Relaxed point defects in Ba6Lu2Al4O15 (P2/c)

Each is one defect in a periodic cell, named by the atoms that it adds and removes. Nearby atoms may have rearranged, and its site needn't be the most stable one. Unless it was free, the lattice is the bulk crystal's, which may come from another functional.

O in place of one Lu atom (Al16Ba24Lu7O61, charge -4, atomic moments summing to 0.9 μB), loosely relaxed in r2SCAN:
108
Lattice="7.7887 -5.8698 -0.0074 7.7887 5.8698 -0.0074 -0.5234 0 18.2741" pbc="T T T"
O 9.651 2.784 0.021
O 5.955 -2.973 0.056
O 5.898 -0.122 0.091
O 9.661 -0.084 0.112
O 13.729 -0.123 0.079
O 5.806 2.899 0.053
Al 1.88 1.39 1.043
Al 9.722 1.229 1.414
O 11.505 1.457 1.514
Ba 3.815 -1.603 1.597
O 3.528 1.355 1.646
Ba 7.915 4.235 1.599
Ba 7.898 -1.528 1.676
Ba 11.575 -1.47 1.701
Lu 5.728 1.413 1.684
Lu 13.66 1.403 1.692
O 7.944 1.466 1.694
O 8.137 -4.55 1.899
O 5.806 -2.816 3.144
O 9.769 0.042 3.106
O 5.79 3.072 3.148
O 5.603 -0.032 3.314
O 13.396 -0.022 3.316
O 9.94 3.418 3.334
O 10.022 -2.565 3.571
Al 5.983 -1.459 4.269
Al 6.005 4.435 4.269
Ba 7.861 1.513 4.44
O 7.7 -1.284 4.537
Ba 8.045 -4.353 4.628
Al 9.487 -1.159 4.581
O 7.727 4.533 4.551
Al 9.456 4.257 4.779
Ba 11.79 1.64 4.86
Ba 4.006 1.721 4.873
O 2.266 -0.09 5.302
O 9.736 -2.604 5.76
O 5.202 -1.772 5.765
O 12.999 -1.678 5.759
O 9.761 0.062 5.874
O 9.563 3.119 6.123
O 6.686 -4.501 6.873
O 7.234 1.438 7.173
Ba 7.463 -1.771 7.409
O 4.227 1.472 7.447
Ba 7.392 4.543 7.47
Ba 3.515 -1.116 7.552
Lu 9.437 1.445 7.573
Ba 11.331 -1.677 7.661
O 11.625 1.433 7.664
Al 13.301 1.411 8.137
Al 5.796 1.424 8.167
O 9.309 -2.897 9.237
O 1.472 -0.15 9.233
O 9.306 -0.061 9.183
O 5.791 -0.047 9.183
O 13.481 -0.027 9.2
O 9.319 2.873 9.233
O 5.758 -3.091 9.28
O 5.797 2.8 9.324
Al 9.391 -1.481 10.239
Al 9.394 4.314 10.241
Ba 3.45 1.424 10.396
Ba 11.35 1.45 10.602
Ba 7.735 -4.474 10.691
Lu 5.569 -1.499 10.764
Lu 5.548 4.361 10.81
O 3.295 -1.541 10.867
O 11.079 -1.472 10.872
Ba 7.688 1.392 10.858
O 7.893 -1.488 11.222
O 7.906 4.253 11.245
O 5.48 0.179 12.217
O 13.296 0.168 12.248
O 5.306 -2.858 12.575
O 2.105 1.087 12.615
O 5.293 3.032 12.616
O 9.866 1.043 12.669
Al 5.663 -4.368 13.401
Al 5.622 1.492 13.396
Ba 3.432 -1.111 13.662
Ba 11.235 -1.101 13.717
O 7.355 1.612 13.744
O 7.381 -4.234 13.757
Ba 7.309 -1.376 13.795
Ba 7.32 4.469 13.8
Al 9.102 -4.369 14.082
Al 9.066 1.496 14.129
O 4.91 0.951 14.874
O 12.731 1.02 14.896
O 9.43 -2.885 14.973
O 9.412 2.995 14.96
O 1.444 0.148 15.245
O 9.208 0.176 15.3
O 6.893 -1.556 16.438
O 6.871 4.264 16.457
O 3.694 -1.553 16.635
O 11.467 -1.508 16.589
Ba 7.072 -4.502 16.685
Lu 9.224 -1.507 16.724
Lu 9.241 4.311 16.722
Ba 3.402 1.41 16.835
Ba 7.15 1.385 16.914
Ba 11.168 1.411 16.965
Al 5.338 -1.537 17.305
Al 5.3 4.335 17.306
O 9.067 -3.067 18.228
O 1.305 -0.046 18.267

O in place of one Al atom (Al15Ba24Lu8O61, charge +1, atomic moments summing to 1.7 μB), loosely relaxed in r2SCAN:
108
Lattice="7.7887 -5.8698 -0.0074 7.7887 5.8698 -0.0074 -0.5234 0 18.2741" pbc="T T T"
O 13.762 0.018 0.004
O 5.934 -2.867 0.084
O 2.117 0.027 0.131
O 5.963 3.019 0.09
O 2.288 1.161 1.026
Al 9.664 1.487 0.967
Ba 11.602 -1.546 1.429
Ba 3.903 -1.571 1.536
O 3.601 1.277 1.497
Ba 8.013 -1.56 1.624
Lu 6.047 1.443 1.59
Lu 13.453 1.439 1.613
O 11.275 1.464 1.678
Ba 7.997 4.52 1.68
O 8.175 1.565 1.926
O 7.853 -4.3 2.1
O 13.519 -0.251 3.017
O 5.812 -0.229 3.013
O 5.51 2.788 3.292
O 5.526 -3.049 3.383
O 10.122 -1.14 3.425
O 2.328 -1.04 3.449
Al 5.933 -1.543 4.208
Al 5.894 4.276 4.171
O 7.641 -1.733 4.55
O 7.63 4.142 4.479
Ba 11.492 1.03 4.562
Ba 3.743 1.066 4.607
Ba 7.619 1.317 4.615
Ba 7.546 -4.547 4.684
Al 9.356 -1.585 4.906
Al 9.342 4.31 4.896
O 12.989 -1.1 5.663
O 5.21 -1.005 5.679
O 9.693 2.812 5.741
O 9.7 -3.075 5.763
O 1.671 -0.239 6.084
O 9.491 -0.236 6.057
O 7.146 -4.337 7.238
O 7.148 1.53 7.222
O 3.962 1.465 7.449
O 11.755 1.475 7.439
Lu 9.493 -4.416 7.513
Ba 7.35 -1.455 7.506
Lu 9.487 1.46 7.498
Ba 7.341 4.395 7.501
Ba 3.671 -1.499 7.639
Ba 11.461 -1.502 7.639
Al 5.611 1.451 8.12
Al 13.396 1.455 8.12
O 9.372 -2.864 9.038
O 9.368 3.01 9.029
O 1.567 -0.004 9.137
O 5.675 -0.002 9.13
O 9.355 -0.005 9.11
O 13.466 -0.005 9.118
O 5.665 -3.01 9.22
O 5.658 2.859 9.215
Al 9.421 -1.454 10.133
Al 9.421 4.41 10.141
Ba 3.571 1.496 10.63
Ba 11.371 1.501 10.605
Ba 7.698 -4.414 10.77
O 3.289 -1.48 10.797
Lu 5.55 -1.457 10.756
O 11.071 -1.471 10.795
Ba 7.69 1.462 10.759
Lu 5.554 4.409 10.754
O 7.887 -1.528 11.031
O 7.886 4.335 11.043
O 5.537 0.239 12.188
O 13.338 0.241 12.166
O 5.332 -2.809 12.512
O 9.838 1.088 12.547
O 5.316 3.067 12.505
O 2.055 1.007 12.605
Al 5.69 -4.307 13.353
Al 5.674 1.573 13.351
O 7.408 -4.161 13.712
Ba 7.402 -1.34 13.667
Ba 3.525 -1.052 13.683
Ba 11.293 -1.061 13.657
O 7.39 1.737 13.71
Ba 7.378 4.578 13.692
Al 9.109 1.583 14.019
Al 9.124 -4.306 14.063
O 12.752 1.045 14.821
O 4.936 1.096 14.837
O 9.494 -2.786 14.859
O 9.473 3.072 14.894
O 9.269 0.269 15.19
O 1.476 0.274 15.297
O 6.905 -1.532 16.331
O 6.969 4.389 16.411
Lu 1.508 -1.495 16.579
O 3.731 -1.478 16.594
Lu 9.245 -1.396 16.575
O 11.535 -1.445 16.602
Ba 7.083 1.47 16.57
Ba 7.136 -4.36 16.674
Ba 11.241 1.493 16.749
Ba 3.418 1.568 16.801
Al 5.382 -1.452 17.253
Al 5.404 4.436 17.269
O 9.085 -2.891 18.071
O 9.073 0.054 18.213
O 9.123 2.933 18.194
O 5.483 0.002 18.257

O in place of one Al atom (Al15Ba24Lu8O61, charge -1), loosely relaxed in r2SCAN:
108
Lattice="7.7887 -5.8698 -0.0074 7.7887 5.8698 -0.0074 -0.5234 0 18.2741" pbc="T T T"
O 13.697 0.006 0.009
O 5.891 -2.851 0.08
O 5.97 3.022 0.08
Al 9.664 1.498 0.976
O 2.379 0.814 1.284
Ba 11.583 -1.586 1.404
O 3.735 1.276 1.446
Ba 3.902 -1.553 1.543
Ba 8.066 -1.739 1.581
Lu 6.038 1.417 1.582
Lu 13.491 1.436 1.656
O 11.236 1.495 1.749
Ba 8.034 4.65 1.665
O 8.172 1.579 1.925
O 7.754 -4.362 2.006
O 13.451 -0.293 3.048
O 5.85 -0.247 3.036
O 5.526 2.739 3.336
O 10.12 -1.175 3.44
O 5.448 -3.05 3.463
O 2.378 -1.074 3.512
Al 5.927 -1.553 4.231
Al 5.888 4.245 4.181
Ba 7.585 -4.551 4.539
Ba 11.494 1.015 4.52
O 7.634 4.149 4.485
O 7.636 -1.757 4.595
Ba 3.747 1.056 4.57
Ba 7.631 1.301 4.565
Al 9.355 -1.599 4.918
Al 9.34 4.296 4.919
O 12.993 -1.178 5.698
O 5.231 -0.968 5.71
O 9.72 -3.08 5.777
O 9.678 2.802 5.769
O 1.668 -0.261 6.115
O 9.488 -0.248 6.072
O 7.138 -4.335 7.231
O 7.14 1.53 7.217
Lu 9.45 -4.421 7.499
Ba 7.335 -1.465 7.491
O 3.946 1.461 7.477
Lu 9.475 1.458 7.499
O 11.743 1.48 7.468
Ba 7.321 4.398 7.478
Ba 3.664 -1.49 7.637
Ba 11.446 -1.514 7.643
Al 5.605 1.45 8.118
Al 13.398 1.456 8.119
O 9.356 -2.864 9.042
O 9.353 3.013 9.034
O 1.551 0.004 9.147
O 5.675 -0.005 9.127
O 9.335 -0.003 9.117
O 13.462 -0.01 9.111
O 5.661 -3.009 9.229
O 5.656 2.856 9.22
Al 9.407 -1.452 10.133
Al 9.407 4.415 10.142
Ba 3.563 1.502 10.621
Ba 11.368 1.508 10.587
Ba 7.693 -4.408 10.783
O 3.285 -1.469 10.774
O 11.065 -1.464 10.774
Lu 5.546 -1.449 10.763
Ba 7.683 1.472 10.767
Lu 5.553 4.417 10.758
O 7.881 -1.523 11.044
O 7.879 4.345 11.057
O 13.326 0.266 12.13
O 5.533 0.262 12.166
O 5.31 -2.79 12.512
O 9.818 1.149 12.504
O 5.288 3.082 12.5
O 2.057 1.039 12.593
Al 5.677 -4.295 13.343
Al 5.665 1.591 13.344
O 7.399 -4.155 13.654
Ba 7.384 -1.329 13.71
Ba 3.513 -1.016 13.711
Ba 11.263 -1.029 13.667
O 7.38 1.777 13.674
Ba 7.339 4.617 13.756
Al 9.102 1.632 13.993
Al 9.106 -4.286 14.056
O 9.477 -2.747 14.802
O 12.719 1.012 14.773
O 4.945 1.087 14.823
O 9.459 3.128 14.848
O 9.262 0.318 15.143
O 1.463 0.287 15.27
O 6.899 -1.529 16.309
O 6.987 4.399 16.43
O 3.754 -1.493 16.526
O 11.576 -1.445 16.521
Lu 1.533 -1.475 16.6
Lu 9.265 -1.382 16.579
Ba 7.107 1.474 16.59
Ba 11.278 1.49 16.754
Ba 3.407 1.605 16.841
Ba 7.293 -4.328 16.972
Al 5.382 -1.452 17.233
Al 5.41 4.442 17.262
O 9.173 -2.83 18.027
O 5.496 0.004 18.224
O 9.1 0.097 18.184
O 9.138 2.926 18.174
O 1.652 0.044 18.262

O in place of one Al atom (Al15Ba24Lu8O61, charge -3), loosely relaxed in r2SCAN:
108
Lattice="7.7887 -5.8698 -0.0074 7.7887 5.8698 -0.0074 -0.5234 0 18.2741" pbc="T T T"
O 13.798 0.049 0.033
O 9.643 2.881 0.026
O 1.864 0.002 0.07
O 5.969 0.039 0.051
O 9.628 0.033 0.12
O 5.966 -2.786 0.188
O 5.969 3.08 0.179
Al 9.692 -4.388 1.025
Al 9.698 1.486 1.099
Ba 3.844 -1.461 1.473
Ba 11.635 -1.462 1.469
Lu 5.873 -4.375 1.628
Lu 5.788 1.497 1.635
Ba 7.981 4.445 1.64
Ba 7.964 -1.428 1.658
O 3.546 1.51 1.736
O 11.366 1.506 1.74
O 8.187 -4.318 1.989
O 8.162 1.564 2.008
O 5.789 -0.205 3.081
O 13.601 -0.21 3.062
O 5.609 -3.045 3.433
O 5.573 2.826 3.438
O 2.353 -1.066 3.483
O 10.13 -1.024 3.466
Al 5.942 -1.53 4.248
Al 5.942 4.339 4.244
Ba 7.647 -4.525 4.583
O 7.666 -1.656 4.588
Ba 3.75 1.073 4.577
Ba 11.558 1.106 4.564
Ba 7.647 1.357 4.585
O 7.662 4.19 4.577
Al 9.383 -1.523 4.935
Al 9.373 4.326 4.941
O 5.212 -1.037 5.73
O 12.995 -1.013 5.706
O 9.729 -3.034 5.755
O 9.726 2.828 5.774
O 1.715 -0.211 6.102
O 9.521 -0.2 6.106
O 7.148 -4.326 7.195
O 7.168 1.561 7.202
O 3.965 1.452 7.449
Lu 9.468 -4.397 7.516
Ba 7.347 -1.438 7.512
Lu 9.499 1.505 7.545
O 11.763 1.51 7.472
Ba 7.377 4.432 7.62
Ba 3.658 -1.473 7.737
Ba 11.473 -1.464 7.662
Al 5.634 -4.394 8.134
Al 5.632 1.469 8.086
O 9.357 -2.826 8.995
O 1.517 0.031 9.137
O 5.734 0.035 9.124
O 9.342 0.014 9.131
O 13.439 0.016 9.118
O 5.616 2.9 9.131
O 9.39 3.055 9.071
O 5.719 -2.982 9.202
Al 9.406 -1.453 10.131
Al 1.614 -1.345 10.298
Ba 3.658 1.503 10.509
O 3.4 -1.475 10.576
Ba 11.356 1.533 10.624
Lu 5.559 -1.453 10.785
O 11.041 -1.506 10.772
Lu 13.313 -1.468 10.762
Ba 7.697 1.473 10.807
Ba 7.697 -4.384 10.919
O 7.706 4.148 10.854
O 7.899 -1.553 11.046
O 1.478 -0.319 12.022
O 13.216 0.212 12.134
O 5.578 0.229 12.183
O 2.231 0.894 12.394
O 5.165 -2.836 12.45
O 5.246 3.013 12.467
O 9.845 1.024 12.59
Al 5.553 -4.325 13.316
Al 5.716 1.565 13.339
O 7.242 -4.156 13.613
Ba 7.526 -1.566 13.72
O 7.42 1.797 13.665
Ba 7.469 4.71 13.707
Ba 11.238 -1.154 13.77
Ba 3.465 -0.994 13.785
Al 9.115 1.565 14.066
O 12.615 1.01 14.786
O 4.998 1.122 14.841
O 9.521 3.02 14.949
O 9.44 -2.658 15.086
O 1.483 0.06 15.341
O 9.215 0.293 15.287
Ba 7.315 -4.356 16.252
O 6.884 -1.455 16.391
O 6.892 4.312 16.383
Ba 3.23 1.576 16.544
Ba 7.052 1.496 16.612
O 3.74 -1.508 16.677
Lu 9.206 -1.386 16.693
O 11.521 -1.395 16.698
Lu 9.246 4.374 16.673
Ba 11.247 1.515 16.803
Al 5.381 -1.423 17.315
Al 13.184 -1.407 17.304
O 9.113 -2.954 18.261

O in place of one Al atom (Al15Ba24Lu8O61, charge -5), loosely relaxed in r2SCAN:
108
Lattice="7.7887 -5.8698 -0.0074 7.7887 5.8698 -0.0074 -0.5234 0 18.2741" pbc="T T T"
O 9.622 -2.966 0.027
O 13.816 0.011 0.049
O 9.629 2.859 0.033
O 1.847 -0.022 0.065
O 5.986 0.002 0.061
O 9.61 0.01 0.144
O 5.984 -2.817 0.211
O 5.989 3.05 0.179
Al 1.896 1.452 1.041
Al 9.69 1.467 1.113
Ba 3.842 -1.481 1.467
Ba 11.628 -1.488 1.462
Lu 5.874 -4.414 1.647
Lu 5.805 1.465 1.647
Ba 7.973 -1.458 1.692
O 3.553 1.473 1.716
O 11.367 1.484 1.736
Ba 7.979 4.417 1.662
O 8.191 -4.365 2.012
O 8.165 1.54 2.041
O 5.775 -0.237 3.072
O 13.587 -0.248 3.055
O 5.592 -3.067 3.433
O 5.552 2.805 3.436
O 2.348 -1.118 3.481
O 10.137 -1.078 3.476
Al 5.927 -1.553 4.259
Al 5.934 4.313 4.253
Ba 7.628 -4.553 4.638
O 7.655 -1.67 4.551
Ba 3.736 1.04 4.62
Ba 11.545 1.059 4.617
O 7.657 4.151 4.551
Ba 7.613 1.318 4.66
Al 9.362 -1.555 4.948
Al 9.363 4.288 4.947
O 9.697 -3.081 5.727
O 5.185 -1.053 5.725
O 13.009 -1.011 5.711
O 9.704 2.779 5.765
O 1.698 -0.239 6.095
O 9.499 -0.226 6.1
O 7.162 -4.293 7.188
O 7.12 1.511 7.25
O 3.937 1.497 7.367
O 11.773 1.467 7.457
Lu 9.478 -4.4 7.55
Lu 9.49 1.457 7.599
Ba 11.455 -1.465 7.75
Ba 7.39 -1.427 7.73
Ba 7.423 4.384 7.698
Ba 3.634 -1.501 7.784
Al 5.651 -4.402 8.123
Al 5.546 1.462 8.11
O 9.386 -2.85 9.023
O 9.352 3.023 9.045
O 1.558 0.004 9.125
O 5.563 0.023 9.105
O 13.565 0.021 9.098
O 5.692 -3.001 9.188
O 9.362 -0.025 9.158
O 5.596 2.86 9.172
Al 9.466 -1.577 10.37
Al 1.656 -1.253 10.445
O 11.263 -1.289 10.441
O 3.398 -1.65 10.537
Ba 11.359 1.474 10.595
O 7.678 -1.324 10.73
Ba 7.679 1.443 10.734
Lu 5.574 4.411 10.749
Lu 5.514 -1.436 10.766
Ba 3.46 1.571 10.812
Ba 7.723 -4.332 10.903
O 7.745 4.163 10.869
O 9.585 -2.604 11.901
O 1.778 -0.189 11.971
O 5.464 0.222 12.231
O 13.224 0.178 12.174
O 5.253 -2.858 12.461
O 5.268 2.999 12.452
O 9.843 0.959 12.586
Al 5.577 -4.357 13.332
Al 5.734 1.563 13.347
Ba 7.72 -1.717 13.496
Ba 7.651 4.769 13.545
O 7.279 -4.28 13.634
Ba 11.234 -1.286 13.655
O 7.434 1.749 13.671
Ba 3.541 -1.077 13.783
Al 9.126 1.504 14.059
O 12.607 1.117 14.823
O 4.965 1.199 14.849
O 9.54 2.959 14.954
O 9.439 -2.791 15.203
O 1.565 0.023 15.318
O 9.224 0.242 15.291
Ba 7.324 -4.394 16.216
O 6.879 -1.485 16.384
O 6.902 4.296 16.37
Ba 3.242 1.54 16.607
Ba 7.04 1.457 16.571
O 3.738 -1.547 16.716
Lu 9.17 -1.413 16.699
O 11.517 -1.415 16.734
Lu 9.224 4.346 16.651
Ba 11.241 1.463 16.818
Al 5.391 -1.464 17.325
Al 5.405 4.436 17.307

O in place of one Al atom (Al15Ba24Lu8O61, charge -2, atomic moments summing to 0.9 μB), loosely relaxed in r2SCAN:
108
Lattice="7.7887 -5.8698 -0.0074 7.7887 5.8698 -0.0074 -0.5234 0 18.2741" pbc="T T T"
O 5.976 0.013 0.039
O 13.804 0.027 0.013
O 9.643 2.861 0.013
O 1.854 -0.022 0.06
O 9.625 0.014 0.112
O 5.971 -2.811 0.168
O 5.966 3.06 0.15
Al 9.684 -4.408 1.011
Al 9.695 1.469 1.091
Ba 3.846 -1.477 1.458
Ba 11.631 -1.482 1.452
Lu 5.868 -4.397 1.611
Ba 7.962 -1.449 1.648
Lu 5.786 1.481 1.612
Ba 7.968 4.428 1.633
O 3.541 1.494 1.718
O 11.364 1.485 1.725
O 8.182 -4.334 1.98
O 8.158 1.548 1.996
O 5.78 -0.214 3.07
O 13.589 -0.22 3.056
O 5.597 -3.056 3.415
O 5.567 2.815 3.415
O 2.336 -1.074 3.464
O 10.121 -1.043 3.456
Al 5.925 -1.542 4.231
Al 5.924 4.325 4.227
Ba 3.734 1.078 4.535
Ba 11.539 1.093 4.524
Ba 7.63 -4.525 4.563
O 7.646 -1.669 4.585
Ba 7.623 1.342 4.561
O 7.642 4.184 4.586
Al 9.366 -1.54 4.919
Al 9.361 4.319 4.92
O 9.714 -3.046 5.749
O 5.19 -1.049 5.715
O 12.977 -1.042 5.699
O 9.713 2.822 5.762
O 1.706 -0.223 6.095
O 9.501 -0.225 6.099
O 7.12 -4.32 7.207
O 7.133 1.538 7.205
Lu 9.461 -4.396 7.491
Ba 7.321 -1.445 7.506
O 3.945 1.486 7.487
Lu 9.469 1.474 7.501
O 11.728 1.491 7.471
Ba 7.323 4.427 7.504
Ba 3.653 -1.486 7.672
Ba 11.449 -1.474 7.655
Al 5.612 1.463 8.117
Al 13.383 1.47 8.12
O 9.336 -2.848 9.008
O 9.321 3.032 9.017
O 1.516 0.024 9.113
O 5.664 0.016 9.137
O 9.326 0.013 9.125
O 13.45 0.008 9.118
O 5.65 -2.989 9.215
O 5.647 2.868 9.208
Al 9.391 -1.453 10.119
Al 9.382 4.442 10.118
Ba 3.586 1.522 10.564
Ba 11.326 1.499 10.637
O 11.047 -1.519 10.738
O 3.271 -1.45 10.698
Ba 7.601 -4.377 10.793
Lu 5.502 -1.443 10.805
Ba 7.679 1.46 10.828
Lu 5.533 4.402 10.797
O 7.855 -1.541 11.003
O 7.85 4.35 11.008
O 13.201 0.219 12.119
O 5.516 0.238 12.186
O 1.825 0.402 12.374
O 5.171 -2.837 12.451
O 5.288 3.02 12.468
O 9.841 0.96 12.586
O 2.563 1.373 12.991
Al 5.59 -4.328 13.299
Al 5.722 1.564 13.354
O 7.296 -4.184 13.522
O 7.439 1.775 13.622
Ba 7.572 -1.577 13.686
Ba 7.572 4.744 13.703
Ba 11.287 -1.169 13.8
Ba 3.587 -1.081 13.942
Al 9.123 1.541 14.055
O 12.668 1.051 14.788
O 5.055 1.099 14.871
O 9.534 3.01 14.917
O 9.436 -2.669 15.073
O 1.495 0.038 15.336
O 9.226 0.278 15.283
Ba 7.316 -4.372 16.251
O 6.892 4.293 16.345
O 6.882 -1.487 16.358
Ba 3.23 1.558 16.529
Ba 7.06 1.47 16.618
O 3.748 -1.531 16.663
Lu 9.203 -1.399 16.692
O 11.523 -1.407 16.671
Lu 9.226 4.357 16.674
Ba 11.253 1.492 16.809
Al 5.391 -1.445 17.304
Al 13.188 -1.426 17.279
O 9.107 -2.979 18.238

O in place of one Al atom (Al15Ba24Lu8O61, charge -4, atomic moments summing to 0.9 μB), loosely relaxed in r2SCAN:
108
Lattice="7.7887 -5.8698 -0.0074 7.7887 5.8698 -0.0074 -0.5234 0 18.2741" pbc="T T T"
O 9.622 -2.966 0.017
O 13.814 0.016 0.049
O 9.631 2.86 0.023
O 1.848 -0.018 0.062
O 5.996 0.008 0.054
O 9.613 0.012 0.137
O 5.993 -2.812 0.194
O 5.989 3.05 0.171
Al 9.682 -4.415 1.033
Al 9.692 1.469 1.106
Ba 3.85 -1.484 1.468
Ba 11.637 -1.483 1.472
Lu 5.875 -4.402 1.639
Lu 5.802 1.47 1.644
Ba 7.969 -1.453 1.694
O 3.55 1.474 1.716
O 11.368 1.485 1.728
Ba 7.979 4.421 1.664
O 8.191 -4.357 2.016
O 8.166 1.544 2.036
O 5.778 -0.228 3.084
O 13.589 -0.233 3.07
O 5.595 -3.062 3.434
O 5.555 2.809 3.434
O 2.352 -1.132 3.485
O 10.131 -1.059 3.482
Al 5.926 -1.55 4.262
Al 5.927 4.317 4.255
Ba 7.624 -4.545 4.628
O 7.652 -1.671 4.576
Ba 3.733 1.043 4.602
Ba 11.538 1.075 4.602
Ba 7.614 1.33 4.645
O 7.649 4.158 4.569
Al 9.363 -1.549 4.95
Al 9.358 4.293 4.95
O 9.702 -3.07 5.745
O 5.188 -1.056 5.736
O 12.982 -1.031 5.715
O 9.692 2.793 5.793
O 1.698 -0.229 6.09
O 9.496 -0.228 6.117
O 7.146 -4.345 7.2
O 7.126 1.506 7.259
O 3.934 1.48 7.4
Lu 9.472 -4.408 7.539
O 11.753 1.46 7.47
Ba 7.347 -1.45 7.649
Lu 9.483 1.459 7.593
Ba 11.448 -1.495 7.721
Ba 7.403 4.378 7.669
Ba 3.623 -1.51 7.764
Al 5.556 1.448 8.117
Al 13.416 1.445 8.12
O 9.346 -2.854 9.017
O 1.533 -0.014 9.107
O 5.591 0.01 9.122
O 13.488 -0.005 9.12
O 9.342 3.008 9.074
O 5.694 -3.023 9.194
O 9.363 -0.033 9.171
O 5.58 2.851 9.182
Al 9.39 -1.541 10.279
Al 1.646 -1.287 10.414
O 3.401 -1.639 10.522
O 11.184 -1.379 10.557
Ba 11.357 1.495 10.623
Lu 5.512 -1.464 10.772
O 7.68 -1.39 10.814
Ba 7.671 1.435 10.756
Ba 3.498 1.477 10.756
Lu 5.581 4.384 10.772
Ba 7.704 -4.378 10.857
O 7.723 4.163 10.862
O 9.756 -2.496 11.847
O 1.772 -0.193 11.926
O 5.471 0.216 12.222
O 13.238 0.183 12.163
O 5.224 -2.854 12.469
O 5.259 2.995 12.459
O 9.846 0.947 12.591
Al 5.605 -4.345 13.32
Al 5.73 1.557 13.348
O 7.317 -4.223 13.574
Ba 7.696 -1.646 13.56
Ba 7.677 4.775 13.559
O 7.435 1.739 13.662
Ba 11.317 -1.227 13.792
Ba 3.538 -1.065 13.801
Al 9.129 1.512 14.059
O 12.673 1.09 14.822
O 4.965 1.182 14.847
O 9.543 2.974 14.939
O 9.447 -2.74 15.169
O 1.565 0.033 15.316
O 9.236 0.255 15.295
Ba 7.336 -4.388 16.224
O 6.883 -1.477 16.355
O 6.904 4.303 16.36
Ba 3.242 1.546 16.613
Ba 7.048 1.469 16.58
O 3.746 -1.539 16.702
Lu 9.18 -1.404 16.709
O 11.528 -1.405 16.717
Lu 9.229 4.351 16.655
Ba 11.255 1.485 16.815
Al 5.401 -1.455 17.313
Al 5.412 4.442 17.308

Ba in place of one O atom (Al16Ba25Lu8O59, charge +2), loosely relaxed in r2SCAN:
108
Lattice="7.7887 -5.8698 -0.0074 7.7887 5.8698 -0.0074 -0.5234 0 18.2741" pbc="T T T"
O 6.047 0.05 0.091
O 5.894 3.025 0.079
O 6.057 -2.861 0.186
Al 9.673 -4.392 1.006
Al 9.671 1.492 1.008
Ba 3.83 -1.489 1.531
Ba 11.621 -1.475 1.494
O 3.545 1.485 1.639
O 11.338 1.508 1.626
Ba 7.957 4.448 1.622
Lu 5.826 -4.404 1.659
Ba 7.996 -1.428 1.726
Lu 5.804 1.507 1.663
O 8.158 -4.348 1.924
O 8.153 1.598 1.918
O 13.574 -0.222 3.023
O 5.784 -0.2 3.052
O 5.552 -3.027 3.383
O 2.27 -1.004 3.408
O 10.1 -1.007 3.427
O 5.53 2.845 3.388
Al 5.924 -1.528 4.215
Al 5.91 4.341 4.208
Ba 7.633 -4.516 4.54
O 7.644 -1.693 4.543
Ba 3.738 1.102 4.538
Ba 11.531 1.108 4.526
Ba 7.626 1.361 4.541
O 7.624 4.177 4.557
Al 9.357 -1.529 4.888
Al 9.345 4.34 4.874
O 9.728 -3.02 5.726
O 5.213 -1.004 5.694
O 12.97 -0.994 5.668
O 9.725 2.848 5.716
O 1.7 -0.208 6.055
O 9.48 -0.214 6.059
O 7.121 -4.323 7.183
O 7.114 1.548 7.172
Lu 9.458 -4.379 7.432
Ba 7.309 -1.426 7.442
Lu 9.457 1.472 7.428
Ba 7.273 4.441 7.367
O 3.93 1.5 7.489
O 11.717 1.481 7.454
Ba 3.65 -1.496 7.563
Ba 11.434 -1.48 7.57
Al 5.601 1.488 8.086
Al 13.378 1.472 8.066
O 9.202 3.003 8.934
O 9.367 -2.863 9.016
O 1.429 0.045 9.045
O 9.369 0.029 9.08
O 5.651 -2.988 9.167
O 13.458 0.047 9.158
O 5.682 0.08 9.162
O 5.659 2.889 9.213
Al 9.336 4.425 9.911
Al 9.415 -1.435 10.057
O 3.251 -1.458 10.479
Ba 11.325 1.454 10.518
Ba 3.54 1.553 10.532
Ba 7.617 -4.36 10.623
Lu 13.275 -1.46 10.731
Lu 5.513 -1.444 10.686
Ba 7.667 1.488 10.691
O 11.062 -1.466 10.754
O 7.842 -1.469 10.895
O 8.076 4.386 11.181
O 5.307 -2.9 12.339
O 5.386 0.061 12.32
O 13.219 0.116 12.271
O 5.294 2.943 12.418
O 9.825 1.01 12.557
Ba 2.35 -1.281 12.793
Al 5.714 -4.33 13.274
Ba 7.82 -1.344 13.401
Al 5.633 1.478 13.352
O 7.454 -4.273 13.514
O 7.384 1.663 13.631
Ba 11.26 -1.141 13.704
Al 9.202 -4.303 13.923
Ba 7.036 4.451 13.883
Al 9.098 1.534 14.043
Ba 4.824 -1.529 14.618
O 12.784 1.487 14.838
O 9.502 3.051 14.848
O 5.017 1.149 14.931
O 9.336 -2.897 15.02
O 1.516 0.122 15.027
O 9.258 0.206 15.196
O 6.774 -1.488 16.314
O 6.894 4.381 16.403
O 11.507 -1.432 16.523
Ba 7.148 -4.377 16.629
Lu 1.465 -1.433 16.645
Lu 9.197 -1.446 16.662
Ba 7.095 1.475 16.695
Ba 3.387 1.54 16.821
O 3.729 -1.463 16.876
Ba 11.2 1.439 16.872
Al 13.13 -1.434 17.276
Al 5.423 -1.434 17.498
O 9.104 2.875 18.143
O 9.092 -2.962 18.203
O 1.287 0.064 18.204
O 9.073 0.032 18.261
O 13.181 0.034 18.254
